Relaxed structures: Al0.0625Ga0.9375As0.5625Sb0.4375/In0.5Al0.5As0.75Sb0.25 on InP(001)

Each layer is strained to the substrate's lattice, and an alloy is one quasirandom cell.

A superlattice of the two layers (Al14As34Ga22In12Sb14), relaxed in r2SCAN:
96
Lattice="8.3226 0 0 0 8.3226 0 0 0 35.7368" pbc="T T T"
Ga 4.194 0.001 0.74
Ga 4.247 4.161 0.746
Ga 8.236 4.181 0.746
Al 8.3 8.307 0.722
As 2.088 0.015 2.095
As 6.245 8.311 2.138
Sb 2.088 4.158 2.211
As 6.233 4.167 2.208
Ga 2.084 1.957 3.641
Ga 6.241 2.042 3.575
Ga 6.176 6.271 3.55
Ga 2.166 6.378 3.593
As 4.174 2.029 4.994
As 8.313 2.006 5.006
As 4.177 6.303 5.008
Sb 0.001 6.285 5.071
Ga 4.16 4.16 6.294
Ga 0.008 4.023 6.408
Ga 4.176 0.015 6.479
Ga 8.313 0.108 6.594
As 2.116 0.046 7.933
As 6.21 0.047 7.919
Sb 2.119 4.129 7.932
Sb 6.21 4.13 7.925
Ga 6.243 6.369 9.332
Ga 6.138 1.966 9.447
Ga 2.08 6.35 9.362
Ga 2.191 1.986 9.473
As 4.182 2.007 10.933
Sb 8.309 2.011 10.945
Sb 4.18 6.291 10.926
Sb 8.303 6.321 10.946
Ga 4.253 4.042 12.315
Ga 8.208 4.16 12.421
Ga 4.162 0.097 12.497
Al 0.003 0.012 12.665
Sb 2.109 4.132 13.822
As 6.191 4.118 13.85
As 2.143 0.045 13.976
As 6.181 0.038 13.951
Ga 6.106 6.214 15.223
Ga 2.227 6.286 15.309
Ga 2.103 2.059 15.432
Ga 6.212 2.103 15.368
As 8.31 2.099 16.737
Sb 8.301 6.227 16.65
As 4.169 2.181 16.826
As 4.193 6.135 16.782
Al 4.175 4.17 18.324
In 4.148 8.304 18.278
In 0.03 0.056 18.35
In 8.287 4.111 18.42
As 2.2 4.243 19.802
As 6.1 4.151 19.929
As 2.105 8.224 19.911
Sb 6.228 0.013 20.085
In 2.118 2.103 21.339
Al 2.11 6.2 21.31
Al 6.192 2.226 21.485
Al 6.204 6.099 21.462
As 0.044 6.11 22.717
As 8.258 2.199 22.832
As 4.105 6.217 22.828
As 4.213 2.099 22.933
Al 4.096 8.31 24.233
Al 0.085 4.187 24.261
Al 4.079 4.171 24.258
In 0.026 8.283 24.267
As 2.093 4.137 25.663
As 2.193 0.028 25.763
Sb 6.233 4.234 25.789
Sb 6.105 8.252 25.922
In 2.199 6.197 27.27
In 2.127 2.134 27.374
Al 6.079 6.19 27.515
In 6.224 2.13 27.605
Sb 8.283 6.224 28.89
As 0.087 2.12 29.034
As 4.175 6.09 29.036
As 4.096 2.212 29.143
In 4.092 8.284 30.507
In 0.11 0.046 30.592
Al 4.154 4.181 30.638
In 0.001 4.141 30.697
As 2.194 4.268 32.142
Sb 6.237 0.013 32.237
As 6.129 4.158 32.192
As 2.121 8.209 32.23
In 2.105 2.103 33.64
Al 6.222 2.189 33.69
Al 6.227 6.142 33.681
Al 2.104 6.21 33.663
As 8.317 6.215 35.042
As 4.261 2.095 35.144
As 8.228 2.107 35.122
As 4.174 6.227 35.079
